Relaxed structures: ZrGe2 on AlAs(110)

The contact is strained to fit the semiconductor's face, in one or more orientations, and the learned potential PET-MAD chose the terminations. DFT then relaxed each cell, with the semiconductor's middle held.

A periodic cell with two interfaces (Al56As56Ge60Zr36), relaxed in r2SCAN:
208
Lattice="8.0275 0 0 0 11.3526 0 1.9988 4.7213 48.6308" pbc="T T T"
Al 2.007 2.838 0
Al 6.021 2.838 0
As 0 4.257 0
As 4.014 4.257 0
Al 2.007 8.514 0
Al 6.021 8.514 0
As 0 9.934 0
As 4.014 9.934 0
As 2.007 1.419 2.007
As 6.021 1.419 2.007
Al 4.014 5.676 2.007
Al 8.028 5.676 2.007
As 2.007 7.095 2.007
As 6.021 7.095 2.007
Al 4.014 11.353 2.007
Al 8.028 11.353 2.007
Al 2.007 2.838 4.014
Al 6.021 2.838 4.014
As 4.014 4.257 4.014
As 8.028 4.257 4.014
Al 2.007 8.515 4.014
Al 6.021 8.515 4.014
As 4.014 9.934 4.014
As 8.028 9.934 4.014
As 2.007 1.419 6.021
As 6.021 1.419 6.021
Al 4.014 5.676 6.021
Al 8.028 5.676 6.021
As 2.007 7.095 6.021
As 6.021 7.095 6.021
Al 4.014 11.353 6.021
Al 8.028 11.353 6.021
Al 2.004 2.848 8.026
Al 6.018 2.848 8.026
As 4.011 4.249 8.027
As 8.025 4.249 8.027
Al 2.005 8.508 8.03
Al 6.019 8.508 8.03
As 4.012 9.945 8.025
As 8.026 9.945 8.025
As 2.003 6.992 9.987
As 6.017 6.992 9.987
Al 4.01 11.444 9.983
Al 8.024 11.444 9.983
As 2.003 1.517 10.086
As 6.017 1.517 10.086
Al 4.01 5.585 10.088
Al 8.024 5.585 10.088
Al 2.002 8.543 11.843
Al 6.016 8.543 11.843
As 4.009 9.906 11.841
As 8.022 9.906 11.841
Al 2.002 2.827 12.214
Al 6.016 2.827 12.214
As 4.009 4.318 12.25
As 8.023 4.318 12.25
Al 4.009 11.011 14.015
Al 8.023 11.011 14.015
Al 4.009 6.056 14.09
Al 8.023 6.056 14.09
As 2.002 7.647 14.122
As 6.015 7.647 14.122
As 2.002 12.507 14.101
As 6.016 12.507 14.101
Zr 2.002 9.92 16.142
Zr 6.016 9.92 16.142
Ge 4.009 4.288 16.152
Ge 8.023 4.288 16.152
Zr 2.003 6.155 16.435
Zr 6.016 6.155 16.435
Zr 2.003 2.409 16.525
Zr 6.017 2.409 16.525
Ge 4.009 8.08 16.945
Ge 8.023 8.08 16.945
Ge 4.009 11.788 16.93
Ge 8.023 11.788 16.93
Ge 4.01 5.963 18.525
Ge 8.024 5.963 18.525
Ge 4.01 2.405 18.623
Ge 8.024 2.405 18.623
Ge 4.011 9.915 18.723
Ge 8.025 9.915 18.723
Zr 2.004 7.995 19.367
Zr 6.017 7.995 19.367
Zr 2.004 11.784 19.425
Zr 6.017 11.784 19.425
Zr 2.004 4.196 19.463
Zr 6.018 4.196 19.463
Ge 4.011 7.976 21.534
Ge 8.025 7.976 21.534
Ge 2.003 9.874 21.547
Ge 6.017 9.874 21.547
Ge 2.004 2.296 21.597
Ge 6.017 2.296 21.597
Ge 4.011 4.2 21.577
Ge 8.025 4.2 21.577
Ge 2.003 6.111 21.55
Ge 6.017 6.111 21.55
Ge 4.011 11.787 21.569
Ge 8.025 11.787 21.569
Zr 4.011 6.108 23.739
Zr 8.025 6.108 23.739
Zr 4.011 9.875 23.731
Zr 8.025 9.875 23.731
Zr 4.011 13.657 23.765
Zr 8.025 13.657 23.765
Ge 2.005 4.209 24.424
Ge 6.018 4.21 24.424
Ge 2.005 7.992 24.414
Ge 6.018 7.992 24.414
Ge 2.004 11.762 24.424
Ge 6.018 11.762 24.424
Ge 2.005 6.105 26.202
Ge 6.019 6.105 26.202
Ge 2.005 9.877 26.202
Ge 6.019 9.877 26.202
Ge 2.005 13.656 26.199
Ge 6.019 13.656 26.199
Zr 4.012 4.2 26.859
Zr 8.026 4.2 26.859
Zr 4.012 7.996 26.883
Zr 8.026 7.996 26.883
Zr 4.012 11.765 26.889
Zr 8.026 11.765 26.889
Ge 2.006 4.193 29.027
Ge 6.019 4.193 29.027
Ge 4.013 6.093 29.05
Ge 8.026 6.093 29.05
Ge 2.006 8.003 29.073
Ge 6.019 8.003 29.073
Ge 4.012 9.867 29.087
Ge 8.026 9.867 29.087
Ge 2.005 11.766 29.076
Ge 6.019 11.766 29.076
Ge 4.012 13.679 29.055
Ge 8.026 13.679 29.055
Zr 2.005 6.088 31.165
Zr 6.019 6.088 31.165
Zr 2.005 13.675 31.2
Zr 6.019 13.675 31.2
Zr 2.005 9.886 31.256
Zr 6.019 9.886 31.256
Ge 4.011 11.806 31.905
Ge 8.025 11.806 31.905
Ge 4.012 4.293 32.004
Ge 8.026 4.293 32.004
Ge 4.013 7.859 32.099
Ge 8.026 7.859 32.099
Ge 4.013 9.971 33.685
Ge 8.027 9.971 33.685
Ge 4.014 13.679 33.698
Ge 8.027 13.679 33.698
Zr 2.006 4.299 34.105
Zr 6.02 4.299 34.105
Zr 2.006 8.047 34.195
Zr 6.02 8.047 34.195
Ge 4.013 6.179 34.467
Ge 8.027 6.179 34.467
Zr 2.008 11.808 34.487
Zr 6.021 11.808 34.487
Al 4.012 7.942 36.541
Al 8.026 7.942 36.541
As 2.006 9.533 36.51
As 6.019 9.533 36.51
As 2.004 14.4 36.531
As 6.018 14.4 36.531
Al 4.012 12.904 36.615
Al 8.025 12.904 36.615
Al 2.002 4.713 38.425
Al 6.015 4.713 38.425
As 4.008 6.205 38.384
As 8.022 6.205 38.384
Al 2.002 10.427 38.791
Al 6.016 10.427 38.791
As 4.009 11.791 38.786
As 8.023 11.791 38.786
Al 4.007 7.473 40.547
Al 8.021 7.473 40.547
As 2 8.879 40.65
As 6.014 8.879 40.65
As 2.001 14.746 40.55
As 6.014 14.746 40.55
Al 4.007 13.32 40.651
Al 8.021 13.32 40.651
Al 1.999 4.721 42.61
Al 6.013 4.721 42.61
As 4.006 6.14 42.61
As 8.019 6.14 42.61
Al 1.999 10.398 42.61
Al 6.013 10.398 42.61
As 4.006 11.817 42.61
As 8.019 11.817 42.61
Al 4.006 7.559 44.617
Al 8.019 7.559 44.617
As 1.999 8.978 44.617
As 6.013 8.978 44.617
Al 4.006 13.236 44.617
Al 8.019 13.236 44.617
As 1.999 14.655 44.617
As 6.013 14.655 44.617
Al 1.999 4.721 46.624
Al 6.013 4.721 46.624
As 4.006 6.14 46.624
As 8.019 6.14 46.624
Al 1.999 10.398 46.624
Al 6.013 10.398 46.624
As 4.006 11.817 46.624
As 8.019 11.817 46.624

A periodic cell with two interfaces (Al50As55Ge36Zr26), relaxed in r2SCAN:
167
Lattice="8.0275 0 0 0 11.3526 0 0.8845 2.685 39.3137" pbc="T T T"
Al 2.007 2.838 0
Al 6.021 2.838 0
As 0 4.257 0
As 4.014 4.257 0
Al 2.007 8.514 0
Al 6.021 8.514 0
As 0 9.934 0
As 4.014 9.934 0
As 2.007 1.419 2.007
As 6.021 1.419 2.007
Al 4.014 5.676 2.007
Al 8.028 5.676 2.007
As 2.007 7.095 2.007
As 6.021 7.095 2.007
Al 4.014 11.353 2.007
Al 8.028 11.353 2.007
Al 2.007 2.838 4.014
Al 6.021 2.838 4.014
As 4.014 4.257 4.014
As 8.028 4.257 4.014
Al 2.007 8.514 4.014
Al 6.021 8.514 4.014
As 4.014 9.934 4.014
As 8.028 9.934 4.014
As 2.007 1.419 6.021
As 6.021 1.419 6.021
Al 4.014 5.676 6.021
Al 8.028 5.676 6.021
As 2.007 7.095 6.021
As 6.021 7.095 6.021
Al 4.014 11.353 6.021
Al 8.028 11.353 6.021
As 8.051 4.142 8.02
As 3.994 4.185 7.958
Al 5.957 8.53 8.028
As 7.96 9.926 8.014
As 4 9.995 7.958
Al 2.027 2.706 8.11
Al 5.996 2.806 8.063
Al 1.996 8.545 8.079
Al 8.067 5.902 9.716
Al 3.859 5.717 9.845
Al 4.005 11.474 9.901
As 5.937 7.096 10.009
As 1.995 7.256 10.123
Al 7.889 11.233 10.084
As 1.878 1.247 10.194
As 6.032 1.695 10.351
Zr 0.449 3.407 11.174
As 3.949 9.683 11.441
As 3.038 3.993 11.462
As 7.766 9.666 12.027
Al 7.43 5.7 12.218
Zr 5.402 3.733 12.609
Zr 5.603 7.911 12.668
Zr 5.648 11.339 12.657
Zr 2.299 1.975 13.36
Zr 2.27 5.695 13.416
Zr 2.304 9.494 13.494
Ge 8.099 3.7 13.814
Ge 8.185 7.579 13.822
Ge 8.227 11.466 13.793
Ge 5.28 5.766 14.429
Ge 5.235 1.944 14.548
Ge 5.236 9.576 14.736
Ge 3.516 3.854 15.014
Ge 3.534 7.624 14.968
Ge 3.501 11.442 14.971
Ge 0.575 5.71 15.647
Ge 0.62 1.984 15.702
Ge 0.567 9.59 15.689
Zr 6.442 3.869 16.193
Zr 6.476 7.62 16.193
Zr 6.485 11.457 16.244
Zr 3.218 1.965 17.005
Zr 3.199 5.756 17.025
Zr 3.193 9.523 16.998
Ge 1.043 3.836 17.521
Ge 1.045 7.634 17.509
Ge 1.067 11.431 17.553
Ge 6.151 1.989 18.239
Ge 6.132 5.744 18.226
Ge 6.175 9.524 18.221
Ge 4.481 11.408 18.619
Ge 4.432 3.87 18.658
Ge 4.448 7.642 18.656
Ge 1.501 5.757 19.34
Ge 1.535 1.984 19.372
Ge 1.522 9.511 19.366
Zr 7.385 3.869 19.888
Zr 7.367 7.638 19.87
Zr 7.382 11.436 19.868
Zr 4.162 1.945 20.62
Zr 4.111 5.756 20.7
Zr 4.165 9.528 20.676
Ge 2.019 3.915 21.217
Ge 1.959 7.606 21.185
Ge 2.019 11.393 21.223
Ge 7.066 1.966 21.899
Ge 6.995 5.763 21.935
Ge 7.021 9.556 21.85
Ge 5.297 3.822 22.291
Ge 5.281 7.616 22.446
Ge 5.352 11.48 22.386
Ge 2.438 1.983 22.91
Ge 2.527 9.366 22.965
Zr 8.271 3.864 23.372
Ge 2.396 5.921 23.382
Zr 8.247 7.72 23.439
Zr 8.37 11.41 23.427
Zr 5.034 5.597 24.342
Zr 5.139 9.551 24.255
Zr 4.87 2.04 24.429
As 2.992 11.322 24.968
As 2.818 3.887 25.149
Al 0.66 2.156 25.502
As 7.584 9.685 25.452
As 6.732 3.908 25.625
Zr 2.129 8.793 25.562
As 4.736 7.186 26.841
Al 2.864 5.447 27.159
As 0.893 6.887 27.157
As 5.108 12.627 27.211
Al 6.805 5.663 27.263
Al 7.026 11.102 27.398
Al 3.029 11.389 27.445
As 0.924 12.599 27.68
Al 4.989 2.676 29.227
As 2.982 4.12 29.246
Al 0.88 8.239 29.232
Al 4.875 8.299 29.154
As 2.871 9.704 29.232
As 6.867 4.259 29.314
As 6.903 9.657 29.338
Al 0.87 2.871 29.423
Al 2.927 5.514 31.276
Al 6.891 5.577 31.34
As 0.913 6.921 31.304
As 4.887 6.973 31.254
Al 2.887 11.187 31.257
Al 6.896 11.18 31.282
As 0.875 12.63 31.31
As 4.901 12.615 31.257
Al 0.885 2.685 33.293
Al 4.898 2.685 33.293
As 2.891 4.104 33.293
As 6.905 4.104 33.293
Al 0.885 8.361 33.293
Al 4.898 8.361 33.293
As 2.891 9.78 33.293
As 6.905 9.78 33.293
Al 2.891 5.523 35.3
Al 6.905 5.523 35.3
As 0.885 6.942 35.3
As 4.898 6.942 35.3
Al 2.891 11.199 35.3
Al 6.905 11.199 35.3
As 0.885 12.619 35.3
As 4.898 12.619 35.3
Al 0.884 2.685 37.307
Al 4.898 2.685 37.307
As 2.891 4.104 37.307
As 6.905 4.104 37.307
Al 0.884 8.361 37.307
Al 4.898 8.361 37.307
As 2.891 9.78 37.307
As 6.905 9.78 37.307

A periodic cell with two interfaces (Al56As57Ge60Zr37), relaxed in r2SCAN:
210
Lattice="8.0275 0 0 0 11.3526 0 0.0205 2.2366 48.9162" pbc="T T T"
Al 2.007 2.838 0
Al 6.021 2.838 0
As 0 4.257 0
As 4.014 4.257 0
Al 2.007 8.514 0
Al 6.021 8.514 0
As 0 9.934 0
As 4.014 9.934 0
As 2.007 1.419 2.007
As 6.021 1.419 2.007
Al 4.014 5.676 2.007
Al 8.028 5.676 2.007
As 2.007 7.095 2.007
As 6.021 7.095 2.007
Al 4.014 11.353 2.007
Al 8.028 11.353 2.007
Al 2.007 2.838 4.014
Al 6.021 2.838 4.014
As 4.014 4.257 4.014
As 8.028 4.257 4.014
Al 2.007 8.514 4.014
Al 6.021 8.514 4.014
As 4.014 9.934 4.014
As 8.028 9.934 4.014
As 2.007 1.419 6.021
As 6.021 1.419 6.021
Al 4.014 5.676 6.021
Al 8.028 5.676 6.021
As 2.007 7.095 6.021
As 6.021 7.095 6.021
Al 4.014 11.353 6.021
Al 8.028 11.353 6.021
Al 2.009 2.837 8.034
Al 6.021 2.836 8.036
As 4.015 4.268 8.027
As 8.028 4.27 8.027
Al 2.011 8.511 8.035
Al 6.018 8.513 8.035
As 4.014 9.921 8.01
As 8.029 9.913 7.998
As 2.009 1.356 10.011
As 6.024 1.354 10.011
Al 4.018 5.726 10.017
Al 8.027 5.742 10.007
Al 4.017 11.292 10.041
Al 8.03 11.288 10.019
As 2.015 7.158 10.081
As 6.017 7.161 10.081
Al 1.999 2.896 11.905
Al 6.029 2.869 11.925
As 4.022 4.246 11.941
As 8.02 4.26 11.92
As 8.029 9.967 12.102
Al 2.013 8.492 12.188
Al 6.023 8.48 12.197
As 4.022 9.993 12.158
Al 8.031 11.665 13.93
Al 4.015 11.798 13.957
Al 4.021 5.405 14.122
Al 8.026 5.378 14.117
As 2 6.868 14.124
As 1.968 1.897 14.162
As 6.065 1.876 14.193
As 6.034 6.903 14.176
Ge 4 9.801 15.45
As 8.003 9.927 15.656
Zr 1.981 4.308 16.31
Zr 6.037 4.312 16.282
Zr 2.061 11.84 16.546
Zr 2.044 8.132 16.556
Zr 5.97 8.232 16.63
Zr 5.944 11.685 16.602
Ge 4.044 2.452 17.005
Ge 8.001 2.393 17.08
Ge 4.032 6.158 17.052
Ge 8.008 6.205 17.102
Ge 3.68 10.02 17.883
Ge 0.946 10.022 18.151
Ge 2.049 2.403 18.777
Ge 6.018 2.5 18.818
Ge 2.046 6.276 18.826
Ge 6.142 10.018 18.789
Ge 6.027 6.179 18.866
Zr 0.061 4.347 19.508
Zr 4.013 4.347 19.544
Zr 7.953 8.017 19.645
Zr 4.135 12.022 19.642
Zr 7.948 12.028 19.633
Zr 4.138 8.021 19.657
Ge 2.026 4.34 21.743
Ge 2.025 8.129 21.73
Ge 2.023 11.907 21.72
Ge 0.029 2.471 21.777
Ge 4.025 2.468 21.792
Ge 6.034 4.338 21.755
Ge 0.029 6.204 21.786
Ge 4.024 6.206 21.801
Ge 6.04 8.115 21.806
Ge 0.014 10.02 21.764
Ge 4.028 10.019 21.753
Ge 6.039 11.922 21.797
Zr 2.025 2.454 23.932
Zr 2.024 6.223 23.94
Zr 2.027 10.019 23.921
Zr 6.045 2.462 23.957
Zr 6.045 6.216 23.962
Zr 6.035 10.02 23.96
Ge 0.022 4.338 24.646
Ge 4.035 4.339 24.64
Ge 0.02 8.124 24.609
Ge 4.034 8.122 24.612
Ge 0.021 11.912 24.594
Ge 4.033 11.914 24.6
Ge 2.031 4.336 26.427
Ge 6.047 4.338 26.448
Ge 2.032 8.127 26.395
Ge 6.045 8.125 26.404
Ge 2.032 11.915 26.389
Ge 6.046 11.916 26.4
Zr 0.033 2.45 27.09
Zr 4.034 2.45 27.09
Zr 0.035 6.226 27.085
Zr 4.031 6.227 27.083
Zr 0.034 10.026 27.065
Zr 4.032 10.027 27.067
Ge 2.034 6.233 29.244
Ge 6.047 6.246 29.241
Ge 0.029 8.142 29.244
Ge 4.037 8.14 29.244
Ge 2.032 10.033 29.23
Ge 6.049 10.024 29.223
Ge 2.035 2.426 29.261
Ge 6.047 2.423 29.253
Ge 0.028 4.331 29.277
Ge 4.038 4.331 29.278
Ge 0.027 11.904 29.273
Ge 4.039 11.905 29.273
Zr 6.047 4.332 31.447
Zr 2.032 8.138 31.399
Zr 6.046 8.134 31.387
Zr 2.033 11.897 31.439
Zr 6.047 11.931 31.432
Zr 2.033 4.346 31.453
Ge 0.027 6.236 32.069
Ge 4.039 6.236 32.069
Ge 0.076 2.438 32.193
Ge 3.991 2.438 32.19
Ge 0.014 10.022 32.158
Ge 4.05 10.022 32.156
Ge 6.048 2.471 33.83
Ge 2.035 6.267 33.843
Ge 6.049 6.28 33.793
Ge 2.035 9.994 34.298
Ge 6.049 9.972 34.304
Zr 0.044 8.11 34.363
Zr 4.028 8.111 34.363
Zr 0.036 11.928 34.439
Zr 4.035 11.926 34.439
Ge 2.038 2.553 34.5
Zr 4.06 4.433 34.462
Zr 8.038 4.431 34.461
Zr 6.047 2.409 36.493
Al 2.033 4.974 36.712
Al 6.048 5.254 36.685
As 0.095 6.609 36.692
As 3.973 6.609 36.692
Al 2.035 10.792 36.724
Al 6.05 10.618 36.8
As 4.071 12.114 37.195
As 8.025 12.115 37.195
Al 0.05 7.858 38.807
Al 4.013 7.858 38.806
As 6.046 9.231 38.83
As 2.032 9.325 38.756
As 2.033 3.748 38.884
As 6.046 3.787 38.881
Al 0.054 2.346 39.039
Al 4.011 2.345 39.038
Al 2.03 10.72 40.828
Al 6.044 10.706 40.837
Al 2.03 5.1 40.914
Al 6.044 5.141 40.94
As 0.036 6.518 40.878
As 4.024 6.518 40.878
As 4.046 12.149 40.919
As 8.042 12.149 40.92
Al 0.021 2.237 42.896
Al 4.034 2.237 42.896
As 2.027 3.656 42.896
As 6.041 3.656 42.896
Al 0.021 7.913 42.896
Al 4.034 7.913 42.896
As 2.027 9.332 42.896
As 6.041 9.332 42.896
Al 2.027 5.075 44.902
Al 6.041 5.075 44.902
As 0.021 6.494 44.902
As 4.034 6.494 44.902
Al 2.027 10.751 44.902
Al 6.041 10.751 44.902
As 0.021 12.17 44.902
As 4.034 12.17 44.902
Al 0.02 2.237 46.909
Al 4.034 2.237 46.909
As 2.027 3.656 46.909
As 6.041 3.656 46.909
Al 0.02 7.913 46.909
Al 4.034 7.913 46.909
As 2.027 9.332 46.909
As 6.041 9.332 46.909

A periodic cell with two interfaces (Al50As52Ge60Zr38), relaxed in r2SCAN:
200
Lattice="0 5.6763 0 -16.0551 0 0 -0.0146 -1.452 46.5911" pbc="T T T"
Al -14.048 2.838 0
Al -10.034 2.838 0
Al -6.021 2.838 0
Al -2.007 2.838 0
As -12.041 4.257 0
As -8.027 4.257 0
As -4.014 4.257 0
As 0 4.257 0
Al -12.041 0 2.007
Al -8.027 0 2.007
Al -4.014 0 2.007
Al 0 0 2.007
As -14.048 1.419 2.007
As -10.034 1.419 2.007
As -6.021 1.419 2.007
As -2.007 1.419 2.007
Al -14.048 2.838 4.014
Al -10.034 2.838 4.014
Al -6.021 2.838 4.014
Al -2.007 2.838 4.014
As -12.041 4.257 4.014
As -8.027 4.257 4.014
As -4.014 4.257 4.014
As 0 4.257 4.014
Al -16.055 0 6.021
Al -12.041 0 6.021
Al -8.027 0 6.021
Al -4.014 0 6.021
As -14.048 1.419 6.021
As -10.034 1.419 6.021
As -6.021 1.419 6.021
As -2.007 1.419 6.021
Al -6.029 2.9 7.945
Al -14.063 2.841 8.044
Al -10.069 2.821 8.041
As -8.057 4.249 8.018
As -3.996 4.224 7.995
As -12.045 4.262 8.042
Al -1.986 2.804 8.064
As -0.019 4.27 8.068
Al -4.017 -0.002 9.942
Al -8 0.048 9.966
As -14.064 1.382 10.007
As -6 1.562 9.954
Al -16.056 -0.035 10.14
Al -12.066 -0.029 10.083
As -10.038 1.421 10.072
As -2.038 1.429 10.112
As -12.163 4.232 12.105
As -7.965 4.462 12.147
Al -14.061 2.537 12.184
Al -9.784 2.74 12.156
As -15.728 4.423 12.239
As -4.016 4.522 12.192
Zr -6.014 0.535 12.308
Al -2.999 2.276 12.289
Zr -6.053 3.388 14.196
Zr -14.1 0.194 14.256
Zr -8.742 0.437 14.362
Zr -3.415 0.442 14.432
Zr -0.698 3.176 14.381
Zr -11.455 3.223 14.453
Ge -11.412 0.4 14.739
Ge -0.721 0.355 14.667
Ge -8.747 3.234 14.802
Ge -6.109 0.587 14.988
Ge -14.093 3.062 14.951
Ge -3.393 3.25 14.989
Ge -10.087 1.843 16.646
Ge -12.736 4.727 16.633
Ge -7.407 4.658 16.601
Ge -15.426 1.773 16.66
Ge -2.018 4.693 16.692
Ge -4.725 1.852 16.753
Zr -12.761 1.843 17.427
Zr -7.388 1.827 17.417
Zr -2.033 1.828 17.395
Zr -15.41 4.657 17.377
Zr -10.075 4.698 17.408
Zr -4.728 4.686 17.384
Ge -0.702 3.242 19.546
Ge -14.083 0.416 19.556
Ge -11.405 0.421 19.561
Ge -8.74 0.396 19.565
Ge -6.065 0.426 19.563
Ge -3.379 0.413 19.56
Ge -0.695 0.408 19.562
Ge -14.087 3.254 19.558
Ge -11.41 3.26 19.561
Ge -8.745 3.276 19.562
Ge -6.068 3.259 19.564
Ge -3.382 3.261 19.551
Zr -15.42 1.837 21.728
Zr -10.067 1.837 21.727
Zr -4.711 1.835 21.723
Zr -12.751 4.673 21.727
Zr -7.394 4.67 21.731
Zr -2.041 4.671 21.713
Ge -12.746 1.835 22.403
Ge -7.39 1.832 22.413
Ge -2.039 1.831 22.405
Ge -15.424 4.671 22.412
Ge -10.07 4.677 22.413
Ge -4.714 4.673 22.415
Ge -14.081 0.409 24.192
Ge -8.732 0.415 24.198
Ge -3.378 0.415 24.195
Ge -11.411 3.246 24.185
Ge -0.702 3.249 24.189
Ge -6.057 3.256 24.195
Zr -11.411 0.411 24.87
Zr -6.052 0.423 24.873
Zr -0.7 0.41 24.876
Zr -14.086 3.242 24.886
Zr -3.377 3.25 24.869
Zr -8.736 3.253 24.874
Ge -15.424 1.831 27.046
Ge -10.074 1.83 27.041
Ge -7.398 1.833 27.039
Ge -2.054 1.836 27.034
Ge -4.731 1.852 27.039
Ge -4.728 4.649 27.033
Ge -15.421 4.665 27.039
Ge -12.737 4.655 27.037
Ge -10.073 4.669 27.044
Ge -7.392 4.675 27.037
Ge -2.052 4.676 27.035
Ge -12.745 1.818 27.054
Zr -14.077 0.396 29.203
Zr -8.752 0.414 29.17
Zr -3.377 0.397 29.18
Zr -11.398 3.225 29.222
Zr -6.064 3.269 29.189
Zr -0.716 3.253 29.213
Ge -0.714 0.418 29.842
Ge -11.416 0.339 29.938
Ge -14.061 3.261 29.908
Ge -6.079 0.407 29.951
Ge -3.395 3.226 29.994
Ge -8.724 3.295 29.964
Ge -2.098 -0.849 31.606
Ge -10.084 1.631 31.641
Ge -15.439 1.812 31.605
Ge -4.737 1.8 31.784
Ge -12.767 4.594 31.947
Ge -7.401 4.642 31.864
Zr -7.446 1.79 32.142
Zr -15.461 -0.998 32.162
Zr -4.731 -0.997 32.233
Zr -12.744 1.739 32.213
Zr -10.09 4.439 32.337
Zr -2.044 1.951 32.397
Zr -2.005 -0.908 34.285
Al -15.04 0.835 34.304
Al -10.051 1.092 34.408
Al -5.768 1.292 34.432
As -11.718 2.979 34.357
As -3.958 3.022 34.443
As -16.064 3.077 34.401
As -8.155 2.79 34.488
As -14.088 -0.018 36.481
As -6.032 -0.025 36.518
Al -12.049 4.197 36.454
Al -8.061 4.203 36.51
As -10.057 -0.062 36.586
As -1.995 0.115 36.64
Al -3.995 4.277 36.626
Al -0.012 4.227 36.65
Al -14.038 1.355 38.529
Al -10.059 1.393 38.549
As -12.071 2.821 38.523
As -8.041 2.813 38.549
Al -6.066 1.371 38.551
Al -2.027 1.45 38.648
As -16.048 2.774 38.596
As -4.055 2.8 38.573
As -14.063 -0.033 40.571
As -10.049 -0.033 40.571
As -6.035 -0.033 40.571
As -2.022 -0.033 40.571
Al -12.056 4.224 40.571
Al -8.042 4.224 40.571
Al -4.028 4.224 40.571
Al -0.015 4.224 40.571
Al -14.063 1.386 42.577
Al -10.049 1.386 42.577
Al -6.035 1.386 42.577
Al -2.022 1.386 42.577
As -12.056 2.805 42.577
As -8.042 2.805 42.577
As -4.028 2.805 42.577
As -0.015 2.805 42.577
As -14.063 -0.033 44.584
As -10.049 -0.033 44.584
As -6.035 -0.033 44.584
As -2.022 -0.033 44.584
Al -12.056 4.224 44.584
Al -8.042 4.224 44.584
Al -4.028 4.224 44.584
Al -0.015 4.224 44.584
